Relaxed structures from a DFT study of an adlayer of atomic Cl on Si-terminated hexagonal MoSi2(10-11)

They can include metastable forms and reference structures, such as a clean host or a free molecule. Learned potentials proposed many of the starting structures, and made any amorphous part.

A slab (ClMo18Si42), relaxed in rev-vdW-DF2 with the first 27 atoms held:
61
Lattice="10.3614 0 0 -1.1248 10.3002 0 0 0 22.5" pbc="T T F"
Si 4.466 0.665 6
Si 9.451 2.389 6.018
Si 7.545 4.098 6
Si 2.169 5.822 6.018
Si 0.262 7.532 6
Si 5.248 9.255 6.018
Si 1.502 1.751 6.596
Si 4.58 5.184 6.596
Si 7.659 8.617 6.596
Si 7.383 1.099 7.139
Mo 5.476 2.832 7.148
Si 0.1 4.532 7.139
Mo 8.555 6.265 7.148
Si 3.179 7.965 7.139
Mo 1.273 9.699 7.148
Mo 9.818 0.487 7.717
Mo 2.536 3.92 7.717
Mo 5.614 7.354 7.717
Si 3.408 1.566 8.296
Mo 8.417 3.292 8.287
Si 6.487 4.999 8.296
Mo 1.134 6.726 8.287
Si -0.796 8.433 8.296
Mo 4.213 10.159 8.287
Si 0.491 2.657 8.839
Si 3.57 6.09 8.839
Si 6.649 9.524 8.839
Si 1.39 0.369 9.365
Si 6.374 2.107 9.416
Si 4.475 3.804 9.37
Si 9.429 5.543 9.435
Si 7.548 7.24 9.385
Si 2.157 8.966 9.422
Si 1.464 4.909 10.045
Si 8.769 1.479 10.08
Si 4.56 8.34 10.076
Mo 2.346 2.559 10.482
Mo 5.444 5.978 10.522
Mo 8.503 9.425 10.47
Si 4.265 0.821 10.562
Si 7.349 4.279 10.626
Si 0.062 7.702 10.592
Mo 2.493 7.058 11.146
Mo 6.694 0.2 11.167
Mo 9.79 3.609 11.163
Mo 5.233 3.017 11.61
Mo 8.386 6.523 11.642
Mo 1.052 9.925 11.601
Si 0.315 1.275 11.826
Si 3.282 4.688 11.795
Si 6.448 8.149 11.817
Si 7.666 2.381 12.214
Si 0.424 5.813 12.212
Si 3.436 9.294 12.239
Si 8.737 0.003 12.824
Si 3.208 1.707 12.82
Si 4.481 6.981 12.826
Si 9.4 8.668 12.826
Si 1.474 3.429 12.863
Si 5.619 4.97 13.005
Cl 7.536 5.625 13.929

A slab (ClMo18Si42), relaxed in rev-vdW-DF2 with the first 27 atoms held:
61
Lattice="10.3614 0 0 -1.1248 10.3002 0 0 0 22.5" pbc="T T F"
Si 4.466 0.665 6
Si 9.451 2.389 6.018
Si 7.545 4.098 6
Si 2.169 5.822 6.018
Si 0.262 7.532 6
Si 5.248 9.255 6.018
Si 1.502 1.751 6.596
Si 4.58 5.184 6.596
Si 7.659 8.617 6.596
Si 7.383 1.099 7.139
Mo 5.476 2.832 7.148
Si 0.1 4.532 7.139
Mo 8.555 6.265 7.148
Si 3.179 7.965 7.139
Mo 1.273 9.699 7.148
Mo 9.818 0.487 7.717
Mo 2.536 3.92 7.717
Mo 5.614 7.354 7.717
Si 3.408 1.566 8.296
Mo 8.417 3.292 8.287
Si 6.487 4.999 8.296
Mo 1.134 6.726 8.287
Si -0.796 8.433 8.296
Mo 4.213 10.159 8.287
Si 0.491 2.657 8.839
Si 3.57 6.09 8.839
Si 6.649 9.524 8.839
Si 1.39 0.373 9.384
Si 6.376 2.108 9.424
Si 4.465 3.804 9.378
Si 9.444 5.548 9.419
Si 7.543 7.24 9.374
Si 2.156 8.95 9.424
Si 8.769 1.47 10.067
Si 1.483 4.909 10.071
Si 4.571 8.341 10.079
Si 4.303 0.804 10.5
Mo 5.424 5.99 10.477
Mo 8.498 9.418 10.476
Mo 2.334 2.537 10.562
Si 7.346 4.274 10.576
Si 0.076 7.702 10.584
Mo 9.75 3.638 11.139
Mo 6.716 0.186 11.18
Mo 2.507 7.054 11.185
Mo 5.281 3.041 11.612
Mo 8.343 6.486 11.606
Mo 1.065 9.9 11.624
Si 0.279 1.256 11.803
Si 3.424 4.706 11.835
Si 6.476 8.14 11.832
Si 7.681 2.406 12.218
Si 3.487 9.243 12.23
Si 0.356 5.849 12.258
Si 3.546 1.5 12.727
Si 1.371 3.632 12.723
Si 8.797 0.016 12.844
Si 6.326 5.167 12.827
Si 4.586 6.867 12.844
Si 9.376 8.596 12.819
Cl 1.496 2.974 14.716

A slab (Cl4Mo18Si42), relaxed in rev-vdW-DF2 with the first 27 atoms held:
64
Lattice="10.3614 0 0 -1.1248 10.3002 0 0 0 22.5" pbc="T T F"
Si 4.466 0.665 6
Si 9.451 2.389 6.018
Si 7.545 4.098 6
Si 2.169 5.822 6.018
Si 0.262 7.532 6
Si 5.248 9.255 6.018
Si 1.502 1.751 6.596
Si 4.58 5.184 6.596
Si 7.659 8.617 6.596
Si 7.383 1.099 7.139
Mo 5.476 2.832 7.148
Si 0.1 4.532 7.139
Mo 8.555 6.265 7.148
Si 3.179 7.965 7.139
Mo 1.273 9.699 7.148
Mo 9.818 0.487 7.717
Mo 2.536 3.92 7.717
Mo 5.614 7.354 7.717
Si 3.408 1.566 8.296
Mo 8.417 3.292 8.287
Si 6.487 4.999 8.296
Mo 1.134 6.726 8.287
Si -0.796 8.433 8.296
Mo 4.213 10.159 8.287
Si 0.491 2.657 8.839
Si 3.57 6.09 8.839
Si 6.649 9.524 8.839
Si 1.389 0.362 9.38
Si 6.38 2.1 9.399
Si 4.468 3.794 9.358
Si 9.441 5.552 9.41
Si 7.543 7.236 9.387
Si 2.151 8.948 9.426
Si 8.768 1.459 10.047
Si 1.464 4.916 10.045
Si 4.56 8.322 10.043
Si 4.288 0.755 10.508
Mo 2.336 2.545 10.541
Mo 5.451 5.965 10.515
Mo 8.526 9.402 10.503
Si 7.337 4.264 10.573
Si 0.07 7.707 10.601
Mo 6.723 0.191 11.124
Mo 9.756 3.634 11.123
Mo 2.518 7.057 11.166
Mo 5.249 3 11.593
Mo 8.368 6.485 11.645
Mo 1.106 9.942 11.619
Si 0.252 1.253 11.766
Si 3.318 4.681 11.772
Si 6.352 8.122 11.829
Si 7.665 2.403 12.182
Si 0.405 5.848 12.241
Si 3.487 9.275 12.395
Si 3.488 1.557 12.684
Si 1.333 3.608 12.727
Si 8.682 0.129 12.838
Si 4.485 6.903 12.829
Si 8.787 8.493 12.949
Si 5.633 4.924 12.997
Cl 7.547 5.488 13.935
Cl 0.289 9.09 13.944
Cl 3.772 9.597 14.517
Cl 1.584 2.859 14.688

A slab (Cl4Mo18Si42), relaxed in rev-vdW-DF2 with the first 27 atoms held:
64
Lattice="10.3614 0 0 -1.1248 10.3002 0 0 0 22.5" pbc="T T F"
Si 4.466 0.665 6
Si 9.451 2.389 6.018
Si 7.545 4.098 6
Si 2.169 5.822 6.018
Si 0.262 7.532 6
Si 5.248 9.255 6.018
Si 1.502 1.751 6.596
Si 4.58 5.184 6.596
Si 7.659 8.617 6.596
Si 7.383 1.099 7.139
Mo 5.476 2.832 7.148
Si 0.1 4.532 7.139
Mo 8.555 6.265 7.148
Si 3.179 7.965 7.139
Mo 1.273 9.699 7.148
Mo 9.818 0.487 7.717
Mo 2.536 3.92 7.717
Mo 5.614 7.354 7.717
Si 3.408 1.566 8.296
Mo 8.417 3.292 8.287
Si 6.487 4.999 8.296
Mo 1.134 6.726 8.287
Si -0.796 8.433 8.296
Mo 4.213 10.159 8.287
Si 0.491 2.657 8.839
Si 3.57 6.09 8.839
Si 6.649 9.524 8.839
Si 1.391 0.365 9.377
Si 6.367 2.105 9.422
Si 4.47 3.797 9.373
Si 9.438 5.533 9.406
Si 7.55 7.226 9.371
Si 2.161 8.972 9.41
Si 8.76 1.464 10.043
Si 1.473 4.898 10.037
Si 4.555 8.34 10.045
Mo 2.368 2.54 10.514
Mo 5.456 5.974 10.507
Mo 8.54 9.4 10.49
Si 4.264 0.83 10.576
Si 7.34 4.23 10.634
Si 0.06 7.685 10.571
Mo 6.716 0.185 11.148
Mo 9.793 3.625 11.113
Mo 2.501 7.054 11.131
Mo 5.271 3.056 11.617
Mo 8.368 6.472 11.623
Mo 1.079 9.914 11.632
Si 0.18 1.256 11.819
Si 3.279 4.683 11.802
Si 6.376 8.114 11.789
Si 0.416 5.833 12.185
Si 3.494 9.294 12.2
Si 7.649 2.411 12.383
Si 8.651 0.053 12.81
Si 4.424 6.982 12.849
Si 2.596 1.613 12.944
Si 1.34 3.537 12.854
Si 5.664 5.049 12.937
Si 8.798 8.464 12.905
Cl 4.468 2.103 13.953
Cl 7.505 5.649 13.955
Cl 0.279 8.95 13.965
Cl 7.908 2.486 14.531

A slab (Cl4Mo18Si42), relaxed in rev-vdW-DF2 with the first 27 atoms held:
64
Lattice="10.3614 0 0 -1.1248 10.3002 0 0 0 22.5" pbc="T T F"
Si 4.466 0.665 6
Si 9.451 2.389 6.018
Si 7.545 4.098 6
Si 2.169 5.822 6.018
Si 0.262 7.532 6
Si 5.248 9.255 6.018
Si 1.502 1.751 6.596
Si 4.58 5.184 6.596
Si 7.659 8.617 6.596
Si 7.383 1.099 7.139
Mo 5.476 2.832 7.148
Si 0.1 4.532 7.139
Mo 8.555 6.265 7.148
Si 3.179 7.965 7.139
Mo 1.273 9.699 7.148
Mo 9.818 0.487 7.717
Mo 2.536 3.92 7.717
Mo 5.614 7.354 7.717
Si 3.408 1.566 8.296
Mo 8.417 3.292 8.287
Si 6.487 4.999 8.296
Mo 1.134 6.726 8.287
Si -0.796 8.433 8.296
Mo 4.213 10.159 8.287
Si 0.491 2.657 8.839
Si 3.57 6.09 8.839
Si 6.649 9.524 8.839
Si 1.389 0.362 9.362
Si 6.364 2.133 9.41
Si 4.463 3.807 9.39
Si 9.43 5.512 9.423
Si 7.548 7.224 9.385
Si 2.175 8.956 9.401
Si 8.745 1.465 10.038
Si 1.491 4.883 10.018
Si 4.563 8.335 10.064
Mo 2.368 2.539 10.533
Mo 5.45 5.986 10.507
Si 0.04 7.673 10.477
Mo 8.488 9.404 10.534
Si 4.245 0.837 10.576
Si 7.363 4.291 10.624
Mo 6.658 0.216 11.105
Mo 9.808 3.584 11.165
Mo 2.486 7.049 11.166
Mo 5.293 3.062 11.645
Mo 8.431 6.505 11.644
Mo 1.059 9.839 11.594
Si 0.22 1.188 11.762
Si 3.281 4.678 11.836
Si 6.467 8.151 11.771
Si 7.683 2.387 12.224
Si 0.442 5.748 12.163
Si 3.481 9.3 12.201
Si 8.559 0.138 12.753
Si 4.484 7.027 12.838
Si 1.417 3.481 12.888
Si 5.702 5.072 12.949
Si 2.521 1.458 13.028
Si -0.021 8.019 13.022
Cl 4.456 2.051 13.931
Cl 7.578 5.677 13.943
Cl 7.529 9.838 14.743
Cl 0.154 7.766 15.11

A slab (Cl6Mo18Si42), relaxed in rev-vdW-DF2 with the first 27 atoms held:
66
Lattice="10.3614 0 0 -1.1248 10.3002 0 0 0 22.5" pbc="T T F"
Si 4.466 0.665 6
Si 9.451 2.389 6.018
Si 7.545 4.098 6
Si 2.169 5.822 6.018
Si 0.262 7.532 6
Si 5.248 9.255 6.018
Si 1.502 1.751 6.596
Si 4.58 5.184 6.596
Si 7.659 8.617 6.596
Si 7.383 1.099 7.139
Mo 5.476 2.832 7.148
Si 0.1 4.532 7.139
Mo 8.555 6.265 7.148
Si 3.179 7.965 7.139
Mo 1.273 9.699 7.148
Mo 9.818 0.487 7.717
Mo 2.536 3.92 7.717
Mo 5.614 7.354 7.717
Si 3.408 1.566 8.296
Mo 8.417 3.292 8.287
Si 6.487 4.999 8.296
Mo 1.134 6.726 8.287
Si -0.796 8.433 8.296
Mo 4.213 10.159 8.287
Si 0.491 2.657 8.839
Si 3.57 6.09 8.839
Si 6.649 9.524 8.839
Si 1.387 0.373 9.375
Si 6.348 2.095 9.425
Si 4.465 3.794 9.374
Si 9.454 5.548 9.408
Si 7.542 7.234 9.363
Si 2.159 8.986 9.429
Si 8.749 1.466 10.046
Si 4.548 8.35 10.049
Si 1.471 4.907 10.054
Mo 2.371 2.543 10.495
Si 7.371 4.193 10.53
Mo 5.423 5.968 10.51
Mo 8.507 9.431 10.473
Si 0.028 7.729 10.61
Si 4.266 0.823 10.658
Mo 6.723 0.205 11.128
Mo 9.799 3.628 11.115
Mo 2.48 7.069 11.144
Mo 5.308 3.093 11.613
Mo 8.304 6.465 11.613
Mo 1.054 9.941 11.627
Si 3.326 4.69 11.748
Si 0.163 1.23 11.819
Si 6.408 8.143 11.794
Si 0.353 5.861 12.204
Si 7.699 2.352 12.406
Si 3.429 9.3 12.431
Si 6.522 5.035 12.704
Si 4.455 6.983 12.656
Si 1.361 3.565 12.821
Si 7.56 10.227 12.808
Si 2.604 1.64 12.953
Si 8.529 8.135 13.471
Cl 4.445 2.344 13.924
Cl 0.226 8.944 13.862
Cl 7.972 2.751 14.502
Cl 3.726 9.427 14.543
Cl 4.894 6.057 14.55
Cl 8.121 7.593 15.451

A slab (Cl6Mo18Si42), relaxed in rev-vdW-DF2 with the first 27 atoms held:
66
Lattice="10.3614 0 0 -1.1248 10.3002 0 0 0 22.5" pbc="T T F"
Si 4.466 0.665 6
Si 9.451 2.389 6.018
Si 7.545 4.098 6
Si 2.169 5.822 6.018
Si 0.262 7.532 6
Si 5.248 9.255 6.018
Si 1.502 1.751 6.596
Si 4.58 5.184 6.596
Si 7.659 8.617 6.596
Si 7.383 1.099 7.139
Mo 5.476 2.832 7.148
Si 0.1 4.532 7.139
Mo 8.555 6.265 7.148
Si 3.179 7.965 7.139
Mo 1.273 9.699 7.148
Mo 9.818 0.487 7.717
Mo 2.536 3.92 7.717
Mo 5.614 7.354 7.717
Si 3.408 1.566 8.296
Mo 8.417 3.292 8.287
Si 6.487 4.999 8.296
Mo 1.134 6.726 8.287
Si -0.796 8.433 8.296
Mo 4.213 10.159 8.287
Si 0.491 2.657 8.839
Si 3.57 6.09 8.839
Si 6.649 9.524 8.839
Si 1.403 0.355 9.377
Si 6.377 2.116 9.41
Si 4.462 3.799 9.36
Si 9.438 5.551 9.428
Si 7.55 7.248 9.369
Si 2.15 8.964 9.421
Si 1.467 4.901 10.038
Si 4.548 8.336 10.034
Si 8.747 1.454 10.059
Si 4.319 0.781 10.506
Mo 2.352 2.528 10.505
Mo 5.418 6.002 10.479
Mo 8.553 9.417 10.498
Si 7.313 4.313 10.61
Si 0.066 7.687 10.663
Mo 2.51 7.056 11.102
Mo 6.73 0.171 11.19
Mo 9.76 3.593 11.153
Si 0.321 1.265 11.64
Mo 5.233 3.053 11.618
Mo 8.352 6.507 11.616
Mo 1.14 9.941 11.658
Si 3.331 4.723 11.798
Si 6.322 8.036 11.777
Si 7.615 2.445 12.176
Si 3.528 9.183 12.25
Si 0.352 5.847 12.411
Si 3.493 1.59 12.701
Si 1.389 3.519 12.653
Si 4.463 6.841 12.869
Si 8.705 8.542 12.953
Si 7.124 10.196 13.117
Si 5.453 4.722 13.478
Cl 7.517 5.537 13.859
Cl 0.159 9.248 13.961
Cl 0.703 6.04 14.505
Cl 1.769 2.664 14.569
Cl 8.514 1.137 14.826
Cl 5.058 4.18 15.461

A slab (Cl6Mo18Si42), relaxed in rev-vdW-DF2 with the first 27 atoms held:
66
Lattice="10.3614 0 0 -1.1248 10.3002 0 0 0 22.5" pbc="T T F"
Si 4.466 0.665 6
Si 9.451 2.389 6.018
Si 7.545 4.098 6
Si 2.169 5.822 6.018
Si 0.262 7.532 6
Si 5.248 9.255 6.018
Si 1.502 1.751 6.596
Si 4.58 5.184 6.596
Si 7.659 8.617 6.596
Si 7.383 1.099 7.139
Mo 5.476 2.832 7.148
Si 0.1 4.532 7.139
Mo 8.555 6.265 7.148
Si 3.179 7.965 7.139
Mo 1.273 9.699 7.148
Mo 9.818 0.487 7.717
Mo 2.536 3.92 7.717
Mo 5.614 7.354 7.717
Si 3.408 1.566 8.296
Mo 8.417 3.292 8.287
Si 6.487 4.999 8.296
Mo 1.134 6.726 8.287
Si -0.796 8.433 8.296
Mo 4.213 10.159 8.287
Si 0.491 2.657 8.839
Si 3.57 6.09 8.839
Si 6.649 9.524 8.839
Si 1.384 0.365 9.356
Si 6.358 2.124 9.421
Si 4.46 3.797 9.377
Si 9.426 5.524 9.424
Si 7.541 7.226 9.371
Si 2.174 8.983 9.412
Si 8.741 1.477 10.041
Si 1.472 4.895 10.048
Si 4.554 8.335 10.055
Mo 2.366 2.529 10.511
Mo 5.454 5.965 10.476
Si 0.087 7.627 10.509
Mo 8.495 9.396 10.519
Si 4.261 0.807 10.64
Si 7.35 4.249 10.652
Mo 6.702 0.21 11.114
Mo 9.803 3.634 11.129
Mo 2.52 7.061 11.114
Mo 5.271 3.073 11.623
Mo 8.38 6.529 11.607
Mo 1.016 9.896 11.581
Si 0.203 1.265 11.786
Si 3.263 4.687 11.822
Si 6.377 8.126 11.765
Si 7.649 2.418 12.425
Si 0.405 5.865 12.412
Si 3.39 9.278 12.409
Si 8.631 0.094 12.671
Si -0.744 8.457 12.697
Si 1.372 3.481 12.81
Si 4.439 6.939 12.772
Si 5.731 5.071 12.926
Si 2.517 1.505 13.022
Cl 4.41 2.186 13.913
Cl 7.538 5.787 13.926
Cl 7.902 2.564 14.546
Cl 0.649 6.173 14.532
Cl 3.689 9.335 14.538
Cl 7.966 9.508 14.577

A slab (Cl6Mo18Si42), relaxed in rev-vdW-DF2 with the first 27 atoms held:
66
Lattice="10.3614 0 0 -1.1248 10.3002 0 0 0 22.5" pbc="T T F"
Si 4.466 0.665 6
Si 9.451 2.389 6.018
Si 7.545 4.098 6
Si 2.169 5.822 6.018
Si 0.262 7.532 6
Si 5.248 9.255 6.018
Si 1.502 1.751 6.596
Si 4.58 5.184 6.596
Si 7.659 8.617 6.596
Si 7.383 1.099 7.139
Mo 5.476 2.832 7.148
Si 0.1 4.532 7.139
Mo 8.555 6.265 7.148
Si 3.179 7.965 7.139
Mo 1.273 9.699 7.148
Mo 9.818 0.487 7.717
Mo 2.536 3.92 7.717
Mo 5.614 7.354 7.717
Si 3.408 1.566 8.296
Mo 8.417 3.292 8.287
Si 6.487 4.999 8.296
Mo 1.134 6.726 8.287
Si -0.796 8.433 8.296
Mo 4.213 10.159 8.287
Si 0.491 2.657 8.839
Si 3.57 6.09 8.839
Si 6.649 9.524 8.839
Si 1.382 0.369 9.377
Si 6.353 2.097 9.428
Si 4.462 3.8 9.385
Si 9.46 5.552 9.422
Si 7.544 7.235 9.357
Si 2.147 8.987 9.408
Si 8.754 1.47 10.048
Si 1.473 4.897 10.06
Si 4.531 8.355 10.052
Mo 2.375 2.533 10.478
Si 7.377 4.205 10.52
Mo 5.403 5.98 10.542
Mo 8.513 9.425 10.464
Si 4.267 0.84 10.598
Si 0.023 7.689 10.678
Mo 9.812 3.619 11.127
Mo 2.477 7.085 11.095
Mo 6.71 0.205 11.155
Mo 5.311 3.092 11.623
Mo 8.295 6.472 11.604
Mo 1.067 9.925 11.635
Si 0.176 1.229 11.805
Si 3.301 4.703 11.783
Si 6.418 8.136 11.768
Si 3.47 9.271 12.239
Si 7.711 2.372 12.423
Si 0.29 5.847 12.415
Si 6.575 4.992 12.704
Si 4.399 7.035 12.711
Si 1.388 3.509 12.776
Si 7.561 10.216 12.79
Si 2.651 1.621 12.927
Si 8.497 8.132 13.475
Cl 4.495 2.223 13.934
Cl 0.177 9.029 13.866
Cl 7.962 2.692 14.534
Cl 0.712 5.883 14.52
Cl 4.722 6.205 14.633
Cl 8.04 7.67 15.459

A slab (Cl8Mo18Si42), relaxed in rev-vdW-DF2 with the first 27 atoms held:
68
Lattice="10.3614 0 0 -1.1248 10.3002 0 0 0 22.5" pbc="T T F"
Si 4.466 0.665 6
Si 9.451 2.389 6.018
Si 7.545 4.098 6
Si 2.169 5.822 6.018
Si 0.262 7.532 6
Si 5.248 9.255 6.018
Si 1.502 1.751 6.596
Si 4.58 5.184 6.596
Si 7.659 8.617 6.596
Si 7.383 1.099 7.139
Mo 5.476 2.832 7.148
Si 0.1 4.532 7.139
Mo 8.555 6.265 7.148
Si 3.179 7.965 7.139
Mo 1.273 9.699 7.148
Mo 9.818 0.487 7.717
Mo 2.536 3.92 7.717
Mo 5.614 7.354 7.717
Si 3.408 1.566 8.296
Mo 8.417 3.292 8.287
Si 6.487 4.999 8.296
Mo 1.134 6.726 8.287
Si -0.796 8.433 8.296
Mo 4.213 10.159 8.287
Si 0.491 2.657 8.839
Si 3.57 6.09 8.839
Si 6.649 9.524 8.839
Si 1.393 0.368 9.37
Si 6.362 2.116 9.418
Si 4.478 3.79 9.366
Si 9.459 5.535 9.404
Si 7.545 7.228 9.363
Si 2.16 8.975 9.427
Si 8.739 1.461 10.039
Si 1.484 4.875 10.029
Si 4.551 8.34 10.041
Mo 2.388 2.538 10.509
Si 7.412 4.201 10.536
Mo 5.439 5.961 10.488
Mo 8.485 9.41 10.504
Si 4.255 0.823 10.641
Si 0.032 7.729 10.607
Mo 6.674 0.221 11.09
Mo 9.84 3.591 11.157
Mo 2.496 7.015 11.156
Mo 5.335 3.095 11.623
Mo 8.33 6.449 11.642
Mo 1.072 9.916 11.625
Si 3.4 4.697 11.654
Si 6.444 8.153 11.744
Si 0.201 1.18 11.771
Si 0.386 5.819 12.129
Si 3.453 9.33 12.432
Si 7.709 2.422 12.461
Si 4.525 7.015 12.626
Si 8.594 0.099 12.667
Si 6.499 5.063 12.694
Si 2.578 1.631 12.963
Si 1.039 3.327 13.085
Si 8.944 7.495 13.744
Cl 4.405 2.347 13.932
Cl 0.315 8.846 13.907
Cl 5.061 6.065 14.524
Cl 7.906 2.752 14.588
Cl 3.746 9.414 14.552
Cl 7.548 9.384 14.61
Cl 1.429 4.526 14.799
Cl 8.986 6.642 15.628

A slab (Cl8Mo18Si42), relaxed in rev-vdW-DF2 with the first 27 atoms held:
68
Lattice="10.3614 0 0 -1.1248 10.3002 0 0 0 22.5" pbc="T T F"
Si 4.466 0.665 6
Si 9.451 2.389 6.018
Si 7.545 4.098 6
Si 2.169 5.822 6.018
Si 0.262 7.532 6
Si 5.248 9.255 6.018
Si 1.502 1.751 6.596
Si 4.58 5.184 6.596
Si 7.659 8.617 6.596
Si 7.383 1.099 7.139
Mo 5.476 2.832 7.148
Si 0.1 4.532 7.139
Mo 8.555 6.265 7.148
Si 3.179 7.965 7.139
Mo 1.273 9.699 7.148
Mo 9.818 0.487 7.717
Mo 2.536 3.92 7.717
Mo 5.614 7.354 7.717
Si 3.408 1.566 8.296
Mo 8.417 3.292 8.287
Si 6.487 4.999 8.296
Mo 1.134 6.726 8.287
Si -0.796 8.433 8.296
Mo 4.213 10.159 8.287
Si 0.491 2.657 8.839
Si 3.57 6.09 8.839
Si 6.649 9.524 8.839
Si 1.385 0.362 9.377
Si 6.356 2.103 9.418
Si 4.463 3.792 9.371
Si 9.46 5.557 9.42
Si 7.542 7.234 9.355
Si 2.154 8.977 9.421
Si 8.748 1.458 10.029
Si 4.539 8.345 10.048
Si 1.471 4.907 10.051
Mo 2.375 2.521 10.55
Si 7.374 4.206 10.518
Mo 5.427 5.971 10.509
Mo 8.505 9.415 10.461
Si 4.282 0.79 10.619
Si 0.033 7.69 10.665
Mo 6.722 0.206 11.118
Mo 9.794 3.62 11.096
Mo 2.498 7.073 11.12
Mo 5.325 3.09 11.603
Mo 8.295 6.484 11.606
Mo 1.061 9.911 11.62
Si 0.15 1.195 11.764
Si 3.375 4.723 11.768
Si 6.4 8.147 11.785
Si 7.726 2.371 12.396
Si 3.452 9.273 12.435
Si 0.271 5.917 12.47
Si 1.36 3.666 12.622
Si 6.539 5.031 12.708
Si 4.454 6.98 12.658
Si 7.532 10.233 12.79
Si 2.833 1.555 12.864
Si 8.482 8.155 13.476
Cl 4.55 2.312 13.911
Cl 0.157 9.078 13.861
Cl 1.441 2.424 14.549
Cl 7.972 2.737 14.505
Cl 4.927 6.016 14.54
Cl 0.702 5.922 14.571
Cl 3.697 9.396 14.563
Cl 8.037 7.689 15.462

A slab (Cl10Mo18Si42), relaxed in rev-vdW-DF2 with the first 27 atoms held:
70
Lattice="10.3614 0 0 -1.1248 10.3002 0 0 0 22.5" pbc="T T F"
Si 4.466 0.665 6
Si 9.451 2.389 6.018
Si 7.545 4.098 6
Si 2.169 5.822 6.018
Si 0.262 7.532 6
Si 5.248 9.255 6.018
Si 1.502 1.751 6.596
Si 4.58 5.184 6.596
Si 7.659 8.617 6.596
Si 7.383 1.099 7.139
Mo 5.476 2.832 7.148
Si 0.1 4.532 7.139
Mo 8.555 6.265 7.148
Si 3.179 7.965 7.139
Mo 1.273 9.699 7.148
Mo 9.818 0.487 7.717
Mo 2.536 3.92 7.717
Mo 5.614 7.354 7.717
Si 3.408 1.566 8.296
Mo 8.417 3.292 8.287
Si 6.487 4.999 8.296
Mo 1.134 6.726 8.287
Si -0.796 8.433 8.296
Mo 4.213 10.159 8.287
Si 0.491 2.657 8.839
Si 3.57 6.09 8.839
Si 6.649 9.524 8.839
Si 1.4 0.359 9.376
Si 6.349 2.098 9.403
Si 4.462 3.794 9.363
Si 9.452 5.573 9.429
Si 7.549 7.237 9.374
Si 2.153 8.992 9.428
Si 1.476 4.89 10.03
Si 4.522 8.334 10.007
Si 8.746 1.422 10.056
Mo 2.35 2.535 10.475
Si 7.37 4.266 10.461
Mo 8.56 9.399 10.505
Si 4.272 0.848 10.633
Mo 5.4 5.961 10.605
Si 0.069 7.691 10.723
Mo 9.776 3.608 11.112
Mo 2.493 7.045 11.07
Mo 6.694 0.2 11.153
Si 0.335 1.276 11.595
Mo 5.334 3.069 11.586
Mo 8.288 6.442 11.639
Si 3.35 4.679 11.747
Si 6.315 8.101 11.695
Mo 1.135 9.949 11.722
Si 7.725 2.366 12.191
Si 3.518 9.223 12.226
Si 0.37 5.766 12.367
Si 1.384 3.444 12.618
Si 6.673 4.786 12.8
Si 4.342 7.04 12.823
Si 8.417 8.925 12.982
Si 6.447 10.13 13.479
Si 3.141 0.809 13.743
Cl 4.705 2.26 13.892
Cl 0.046 9.087 13.892
Cl 8.129 7.115 14.184
Cl 8.388 1.779 14.383
Cl 0.706 5.918 14.465
Cl 1.535 2.569 14.61
Cl 4.064 6.42 14.78
Cl 6.733 4.574 14.897
Cl 5.54 9.492 15.245
Cl 3.366 0.043 15.665

A slab (Cl10Mo18Si42), relaxed in rev-vdW-DF2 with the first 27 atoms held:
70
Lattice="10.3614 0 0 -1.1248 10.3002 0 0 0 22.5" pbc="T T F"
Si 4.466 0.665 6
Si 9.451 2.389 6.018
Si 7.545 4.098 6
Si 2.169 5.822 6.018
Si 0.262 7.532 6
Si 5.248 9.255 6.018
Si 1.502 1.751 6.596
Si 4.58 5.184 6.596
Si 7.659 8.617 6.596
Si 7.383 1.099 7.139
Mo 5.476 2.832 7.148
Si 0.1 4.532 7.139
Mo 8.555 6.265 7.148
Si 3.179 7.965 7.139
Mo 1.273 9.699 7.148
Mo 9.818 0.487 7.717
Mo 2.536 3.92 7.717
Mo 5.614 7.354 7.717
Si 3.408 1.566 8.296
Mo 8.417 3.292 8.287
Si 6.487 4.999 8.296
Mo 1.134 6.726 8.287
Si -0.796 8.433 8.296
Mo 4.213 10.159 8.287
Si 0.491 2.657 8.839
Si 3.57 6.09 8.839
Si 6.649 9.524 8.839
Si 1.395 0.36 9.351
Si 6.381 2.129 9.401
Si 4.477 3.802 9.364
Si 9.452 5.566 9.439
Si 7.562 7.223 9.363
Si 2.14 8.943 9.423
Si 8.759 1.463 10.005
Si 1.468 4.924 10.038
Si 4.52 8.299 10.093
Mo 8.525 9.418 10.429
Si 4.278 0.832 10.502
Mo 5.448 5.968 10.534
Mo 2.375 2.529 10.551
Si 7.353 4.243 10.63
Si 0.054 7.691 10.705
Mo 6.718 0.175 11.099
Mo 9.793 3.612 11.081
Mo 2.496 7.081 11.308
Mo 5.307 2.998 11.588
Si 6.46 8.146 11.645
Mo 1.066 9.932 11.607
Si 0.176 1.222 11.716
Si 3.352 4.711 11.707
Mo 8.35 6.537 11.687
Si 3.487 9.382 12.124
Si 7.709 2.386 12.38
Si 0.304 5.902 12.505
Si 1.371 3.679 12.616
Si 7.528 10.277 12.7
Si 2.888 1.549 12.826
Si 5.704 5.04 12.823
Si 8.578 8.341 13.498
Si 3.336 7.214 13.73
Cl 0.198 9.206 13.847
Cl 4.671 2.009 13.911
Cl 7.489 5.502 13.886
Cl 5.229 8.14 14.265
Cl 1.559 2.431 14.53
Cl 7.972 2.383 14.529
Cl 4.243 5.231 14.641
Cl 0.31 5.651 14.652
Cl 2.468 7.852 15.521
Cl 8.237 8.08 15.564
